Relaxed point defects in Ag2GeSe2S (Cmc21)

Each is one defect in a periodic cell, named by the atoms that it adds and removes. Nearby atoms may have rearranged, and its site needn't be the most stable one. Unless it was free, the lattice is the bulk crystal's, which may come from another functional.

One interstitial Zn atom (Ag16Ge8S8Se16Zn), loosely relaxed in r2SCAN+rVV10:
49
Lattice="0 7.2202 -6.5637 0 7.2202 6.5637 12.0961 0 0" pbc="T T T"
S 5.975 8.106 -4.387
Ag 10.203 6.535 -4.303
Se 7.944 4.907 -4.075
Se 4.04 4.949 -3.951
Se 10.154 9.223 -4.042
Se 1.889 8.577 -3.932
Ag 1.576 6.026 -3.365
Ge 6.02 6.004 -3.43
Ag 4.29 9.663 -3.305
Ag 7.467 9.661 -3.222
Ge 0.157 9.85 -3.047
Se 10.179 6.041 -1.681
S 12.02 2.588 -1.277
S 6.097 6.157 -1.05
Se 1.836 5.67 -0.783
S 0.003 9.653 -0.777
Se 4.104 9.411 -0.709
Se 8.05 9.379 -0.731
Se 4.051 2.145 -0.637
Se 8.063 2.291 -0.619
Ge 11.776 4.796 -0.444
Se 10.097 12.882 -0.413
Se 2.012 13.042 -0.369
Ge 6.088 1.152 -0.171
Ag 4.245 4.702 -0.174
Ge 6.07 8.3 -0.187
Ag 10.464 1.002 -0.052
Ag 8.253 5.04 -0.135
Ag 1.48 1.177 0.034
Ag 10.259 7.922 0.001
Ag 1.832 8.102 -0.021
Ge 0.068 11.818 -0.012
Ag 7.467 11.796 -0.036
Ag 4.476 11.9 0.025
Zn 10.614 4.213 1.535
S 6.108 8.218 2.181
S 12.008 11.622 2.265
Se 4.177 4.935 2.476
Se 8.032 4.877 2.518
Se 10.155 8.406 2.494
Se 2.134 8.573 2.522
S 0.271 4.791 3.045
Ge 6.085 6.106 3.046
Ge 0.071 9.474 3.047
Ag 7.888 9.654 3.344
Ag 4.46 9.724 3.379
Ag 10.225 6.065 3.573
Ag 2.221 6.279 3.629
S 6.068 6.267 5.387

One interstitial Zn atom (Ag16Ge8S8Se16Zn, charge +1, atomic moments summing to 0.7 μB), loosely relaxed in r2SCAN+rVV10:
49
Lattice="0 7.2202 -6.5637 0 7.2202 6.5637 12.0961 0 0" pbc="T T T"
S 6.041 8.179 -4.382
Se 4.071 5.001 -4.052
Se 10.203 8.675 -4.08
Se 1.843 8.793 -4.144
Se 8.008 4.937 -4.043
Ge 6.053 6.067 -3.498
Ag 1.715 6.294 -3.531
Ag 10.27 6.211 -3.399
Ag 7.872 9.568 -3.383
Ag 4.21 9.494 -3.279
Ge 12.05 9.881 -3.191
S 11.955 2.73 -1.092
S 6.091 6.254 -1.141
Se 2.005 5.869 -0.954
Se 10.158 12.764 -0.875
Se 10.015 5.872 -0.768
Se 7.95 9.516 -0.771
Se 1.894 12.873 -0.782
Se 3.993 2.135 -0.655
Se 8.035 2.141 -0.672
Se 4.021 9.439 -0.697
S 0.037 9.543 -0.696
Ge 0.014 4.908 -0.3
Ge 6.014 1.119 -0.171
Ag 4.329 4.688 -0.241
Ge 6.011 8.375 -0.223
Ag 1.478 0.965 -0.112
Ge 12.076 11.698 -0.065
Ag 4.368 11.939 -0.06
Ag 10.424 0.829 -0.021
Ag 7.552 4.592 0.028
Ag 7.67 12.008 -0.047
Ag 10.107 8.344 0.146
Ag 1.899 8.148 0.285
Zn 10.095 6.238 1.926
S 12.003 4.873 1.973
S 5.983 8.22 2.148
S 12.033 11.832 2.263
Se 4.316 4.79 2.413
Se 8.099 4.984 2.596
Se 1.974 8.536 2.833
Se 10.056 8.573 2.8
Ag 2.059 5.796 3.024
Ge 6.094 6.139 3.068
Ge 0.022 9.74 3.177
Ag 4.375 9.786 3.368
Ag 7.523 9.756 3.379
Ag 11.892 6.95 4.284
S 5.995 6.245 5.404

One interstitial Co atom (Ag16CoGe8S8Se16, charge +3, atomic moments summing to 2 μB), loosely relaxed in r2SCAN+rVV10:
49
Lattice="0 7.2202 -6.5637 0 7.2202 6.5637 12.0961 0 0" pbc="T T T"
S 6.081 8.219 -4.315
Se 1.954 8.626 -4.078
Se 7.893 4.887 -4.038
Se 4.032 5.025 -3.986
Se 10.033 8.472 -3.884
Ag 10.259 5.843 -3.577
Ge 12.063 9.623 -3.451
Ge 6.008 6.09 -3.406
Ag 1.755 6.192 -3.174
Ag 4.311 9.669 -3.222
Ag 7.396 9.981 -3.053
S 0.023 2.613 -1.159
S 12.066 9.84 -1.127
Se 10.174 5.905 -0.953
S 5.995 6.264 -1.048
Se 4.119 2.227 -0.705
Se 4.096 9.512 -0.652
Se 2.032 12.977 -0.715
Se 10.148 13.04 -0.736
Se 8.122 2.333 -0.584
Se 2.005 5.778 -0.607
Se 8.073 9.399 -0.638
Ge 12.065 4.733 -0.289
Ag 1.712 8.318 -0.169
Ge 0.019 11.944 -0.181
Ag 1.708 1.047 -0.095
Ge 6.094 1.177 -0.089
Ge 6.053 8.374 -0.11
Ag 7.723 11.899 -0.065
Ag 4.397 4.679 0.045
Ag 7.868 4.992 -0.04
Ag 10.472 8.278 0.018
Ag 4.486 12.003 0.025
Ag 10.55 1.031 0.059
Co 9.233 3.194 1.521
S 11.368 4.297 1.926
S 6.039 8.215 2.244
S 0.126 11.833 2.168
Se 1.999 8.7 2.396
Se 4.05 4.945 2.601
Se 8.133 5.177 2.627
Se 10.167 8.577 2.554
Ge 5.993 6.097 3.116
Ge 0.021 9.727 3.069
Ag 7.842 9.645 3.325
Ag 4.332 9.752 3.297
Ag 10.991 6.275 3.401
Ag 1.94 6.408 3.411
S 6.143 6.312 5.464

One interstitial Co atom (Ag16CoGe8S8Se16, charge +1, atomic moments summing to 1.9 μB), loosely relaxed in r2SCAN+rVV10:
49
Lattice="0 7.2202 -6.5637 0 7.2202 6.5637 12.0961 0 0" pbc="T T T"
S 6.051 8.178 -4.34
Se 2.021 8.629 -4.077
Se 7.936 4.894 -3.996
Se 4.051 4.979 -4.049
Se 10.104 8.554 -3.92
Ag 10.324 5.937 -3.604
Ge 6.004 6.061 -3.445
Ge 0.038 9.614 -3.415
Ag 4.381 9.724 -3.264
Ag 1.786 6.175 -3.205
Ag 7.489 9.934 -3.234
S 0.064 2.627 -1.152
S 5.975 6.28 -1.091
S 0.052 9.811 -1.069
Se 10.186 5.894 -0.952
Se 1.978 13.012 -0.931
Se 4.128 2.23 -0.718
Se 8.032 9.431 -0.75
Se 4.099 9.527 -0.679
Se 2.008 5.802 -0.622
Se 10.148 12.984 -0.617
Se 8.129 2.286 -0.543
Ge 12.085 4.753 -0.268
Ge 0.078 11.933 -0.173
Ag 1.748 1.028 -0.092
Ge 6.096 1.167 -0.114
Ag 7.837 4.969 -0.124
Ag 10.414 8.318 -0.051
Ge 6.046 8.4 -0.139
Ag 4.397 12.074 -0.089
Ag 10.635 1.027 0.03
Ag 4.428 4.688 0.036
Ag 1.778 8.337 -0.022
Ag 7.659 11.898 -0.016
Co 9.403 3.335 1.417
S 11.513 4.392 2.021
S 6.065 8.203 2.21
S 0.18 11.807 2.171
Se 8.151 5.158 2.547
Se 10.13 8.678 2.508
Se 4.01 4.988 2.582
Se 1.975 8.497 2.583
Ag 1.419 5.972 3.053
Ge 6.011 6.059 3.068
Ge 0.049 9.684 3.065
Ag 4.332 9.704 3.254
Ag 7.762 9.656 3.413
Ag 10.632 6.342 3.483
S 6.152 6.311 5.437

One interstitial Co atom (Ag16CoGe8S8Se16, charge -1, atomic moments summing to 1.9 μB), loosely relaxed in r2SCAN+rVV10:
49
Lattice="0 7.2202 -6.5637 0 7.2202 6.5637 12.0961 0 0" pbc="T T T"
S 6.17 8.132 -4.351
Ag 9.965 6.472 -4.276
Se 7.846 4.827 -4.078
Se 3.984 4.969 -3.904
Se 1.967 8.396 -3.936
Se 10.218 9.133 -3.878
Ag 4.306 9.62 -3.493
Ge 5.971 6.029 -3.42
Ag 7.353 10.057 -3.26
Ag 1.492 5.912 -3.205
Ge 0.274 9.714 -3.04
Se 10.143 6.071 -1.618
S 11.895 2.597 -1.238
S 6.007 6.233 -1.078
Se 4.067 9.464 -0.836
Se 7.984 9.464 -0.808
Se 8.003 2.215 -0.678
Se 1.686 5.604 -0.651
S 0.112 9.676 -0.738
Se 4.029 2.24 -0.568
Ag 8.108 4.885 -0.453
Se 10.058 12.925 -0.517
Se 1.909 13.111 -0.409
Ge 11.564 4.766 -0.248
Ge 6.017 8.396 -0.213
Ge 6.016 1.119 -0.117
Ag 4.186 4.835 -0.055
Ag 10.241 8.086 -0.093
Ag 7.452 11.92 -0.116
Ag 1.466 1.298 0.045
Ag 1.995 8.027 0.037
Ge 0.006 11.847 -0.023
Ag 10.361 1.059 0.122
Ag 4.3 11.894 0.076
Co 10.527 4.089 1.731
S 5.974 8.24 2.086
Se 8.342 4.977 2.237
S 11.897 11.681 2.26
Se 10.155 8.386 2.463
Se 4.201 4.949 2.561
Se 2.104 8.684 2.577
S 0.428 4.554 2.76
Ge 6.24 6.063 3.016
Ge 0.005 9.542 3.07
Ag 7.828 9.496 3.279
Ag 4.541 9.752 3.476
Ag 10.689 6.106 3.559
Ag 2.109 6.336 3.591
S 5.873 6.296 5.471

One interstitial Co atom (Ag16CoGe8S8Se16, charge -3), relaxed in r2SCAN+rVV10:
49
Lattice="0 7.2202 -6.5637 0 7.2202 6.5637 12.0961 0 0" pbc="T T T"
S 6.067 8.056 -4.476
Ag 9.961 6.448 -4.404
Se 7.815 4.818 -4.013
Se 1.88 8.454 -3.868
Se 4.029 4.937 -3.832
Se 10.031 9.011 -3.847
Ag 4.37 9.608 -3.498
Ge 5.986 6.141 -3.383
Ag 7.323 9.897 -3.41
Ag 1.681 5.997 -2.987
Ge 0.047 9.623 -2.999
Se 10.29 6.273 -1.725
S 0.172 2.654 -1.281
S 6.001 6.266 -1.009
Ge 6.345 1.426 -0.857
Se 4.047 9.464 -0.836
Se 7.872 9.539 -0.842
S 12.064 9.647 -0.674
Se 1.939 12.994 -0.713
Se 4.08 2.179 -0.54
Se 1.659 5.609 -0.415
Se 10.094 12.905 -0.449
Ge 11.481 4.807 -0.293
Se 8.662 2.745 -0.183
Ag 8.251 5.444 -0.214
Ag 10.708 1.021 -0.056
Ag 4.245 4.724 -0.119
Ag 1.897 8.121 -0.076
Ge 5.978 8.405 -0.107
Ge 0.058 11.829 0
Ag 7.293 11.953 0.001
Ag 1.619 1.067 0.073
Ag 9.948 8.062 0.058
Ag 4.269 11.883 0.149
Co 10.381 3.626 1.31
S 6.138 8.246 2.182
S 0.045 11.722 2.292
Se 8.355 4.961 2.393
Se 4.113 4.92 2.499
Se 2.097 8.492 2.544
S 12.008 4.4 2.61
Se 10.134 8.528 2.566
Ge 6.173 5.952 3.113
Ge 0.1 9.547 3.072
Ag 1.753 6.002 3.192
Ag 4.446 9.62 3.441
Ag 10.489 6.181 3.58
Ag 7.897 9.672 3.744
S 5.772 6.265 5.41

One interstitial Co atom (Ag16CoGe8S8Se16, charge -2, atomic moments summing to 1 μB), relaxed in r2SCAN+rVV10:
49
Lattice="0 7.2202 -6.5637 0 7.2202 6.5637 12.0961 0 0" pbc="T T T"
Ag 9.99 6.481 -4.31
S 6.166 8.183 -4.301
Se 7.852 4.854 -4.011
Se 2.045 8.264 -3.924
Se 4.002 4.891 -3.834
Se 10.25 9.056 -3.758
Ge 5.945 6.066 -3.406
Ag 4.333 9.697 -3.448
Ag 7.369 10.266 -3.353
Ag 1.524 5.831 -3.168
Ge 0.353 9.563 -3.006
Se 10.111 6.198 -1.602
S 11.884 2.693 -1.204
S 5.917 6.298 -1.077
Se 7.905 9.542 -0.896
Se 4.029 9.519 -0.799
Se 7.956 2.211 -0.687
S 0.111 9.707 -0.707
Se 4.019 2.275 -0.598
Ag 7.975 4.937 -0.569
Se 1.694 5.665 -0.601
Se 10.114 13.003 -0.634
Se 1.933 13.122 -0.439
Ge 11.537 4.978 -0.209
Ge 5.981 8.455 -0.163
Ge 5.978 1.122 -0.078
Ag 10.14 8.246 -0.061
Ag 1.467 1.312 0.039
Ge 0.01 11.9 -0.024
Ag 7.504 11.966 -0.028
Ag 10.361 1.147 0.142
Ag 4.228 4.829 0.056
Ag 1.966 8.098 0.084
Ag 4.326 11.92 0.152
Co 10.756 3.798 1.555
Se 8.705 4.824 1.935
S 6.025 8.151 2.064
S 11.873 11.705 2.257
Se 10.13 8.345 2.511
S 0.56 4.302 2.556
Se 4.044 5.004 2.633
Se 2.039 8.683 2.646
Ge 6.264 5.818 3.078
Ge 12.032 9.56 3.122
Ag 7.782 9.486 3.267
Ag 10.811 5.958 3.376
Ag 4.544 9.611 3.404
Ag 1.765 6.296 3.553
S 5.851 6.304 5.587

One interstitial Co atom (Ag16CoGe8S8Se16, atomic moments summing to 1.1 μB), loosely relaxed in r2SCAN+rVV10:
49
Lattice="0 7.2202 -6.5637 0 7.2202 6.5637 12.0961 0 0" pbc="T T T"
S 6.011 8.097 -4.387
Ag 10.04 6.527 -4.258
Se 7.91 4.863 -4.083
Se 4.046 4.933 -3.98
Se 1.917 8.404 -3.912
Se 10.111 9.159 -3.912
Ge 6.01 6.007 -3.413
Ag 4.248 9.653 -3.39
Ag 1.665 5.903 -3.166
Ag 7.292 9.83 -3.212
Ge 0.181 9.707 -3.092
Se 10.107 6.073 -1.574
S 12.018 2.621 -1.236
S 6.088 6.163 -1.036
Se 4.096 9.421 -0.758
Se 7.997 9.423 -0.754
S 0.06 9.736 -0.8
Se 4.024 2.2 -0.618
Se 8.027 2.277 -0.647
Se 1.756 5.644 -0.594
Se 10.136 13.022 -0.51
Se 2.001 13.058 -0.521
Ge 11.654 4.806 -0.337
Ge 6.044 1.156 -0.179
Ge 6.045 8.318 -0.173
Ag 8.241 4.962 -0.093
Ag 7.567 11.903 -0.097
Ag 1.515 1.177 0.046
Ag 4.272 4.753 -0.037
Ag 1.88 8.125 -0.022
Ag 10.291 8.111 -0.049
Ge 0.053 11.905 -0.018
Ag 4.432 11.908 -0.014
Ag 10.437 1.18 0.101
Co 10.435 4.09 1.526
S 6.03 8.196 2.168
S 11.98 11.748 2.268
S 0.262 4.517 2.534
Se 8.178 4.943 2.546
Se 10.138 8.421 2.494
Se 2.04 8.643 2.546
Se 4.078 4.971 2.571
Ge 6.091 6.049 3.017
Ge 12.083 9.585 3.064
Ag 7.831 9.588 3.309
Ag 4.417 9.704 3.396
Ag 10.636 6.09 3.517
Ag 1.763 6.288 3.498
S 6.024 6.284 5.391

One interstitial Co atom (Ag16CoGe8S8Se16, charge +2, atomic moments summing to 2.8 μB), loosely relaxed in r2SCAN+rVV10:
49
Lattice="0 7.2202 -6.5637 0 7.2202 6.5637 12.0961 0 0" pbc="T T T"
S 6.109 8.209 -4.312
Se 1.949 8.626 -4.091
Se 7.906 4.89 -4.045
Se 4.034 5.033 -3.98
Se 10.039 8.464 -3.878
Ag 10.267 5.846 -3.517
Ge 12.067 9.626 -3.458
Ge 6.012 6.073 -3.414
Ag 4.335 9.657 -3.27
Ag 1.715 6.174 -3.19
Ag 7.376 9.99 -3.027
S 0.014 2.602 -1.165
S 5.997 6.272 -1.054
S 12.084 9.852 -1.135
Se 10.146 5.906 -0.913
Se 4.131 2.244 -0.692
Se 4.112 9.512 -0.679
Se 2.043 12.951 -0.665
Se 10.146 13.045 -0.741
Se 8.125 2.339 -0.589
Se 1.983 5.755 -0.609
Se 8.069 9.393 -0.628
Ge 12.047 4.729 -0.294
Ag 1.731 8.304 -0.233
Ge 0.014 11.957 -0.177
Ag 1.726 1.055 -0.128
Ge 6.094 1.19 -0.083
Ge 6.048 8.381 -0.107
Ag 7.729 11.912 -0.087
Ag 7.818 4.963 -0.024
Ag 10.512 8.3 -0.012
Ag 4.553 11.988 0.035
Ag 10.538 1.037 0.06
Ag 4.412 4.711 0.057
Co 9.214 3.177 1.54
S 11.344 4.297 1.924
S 0.094 11.826 2.169
S 6.033 8.199 2.254
Se 1.988 8.71 2.365
Se 10.166 8.565 2.535
Se 4.034 4.952 2.62
Se 8.121 5.171 2.627
Ge 5.981 6.08 3.118
Ge 0.017 9.71 3.06
Ag 7.84 9.637 3.296
Ag 4.335 9.747 3.288
Ag 11.006 6.276 3.407
Ag 1.951 6.481 3.497
S 6.15 6.328 5.464
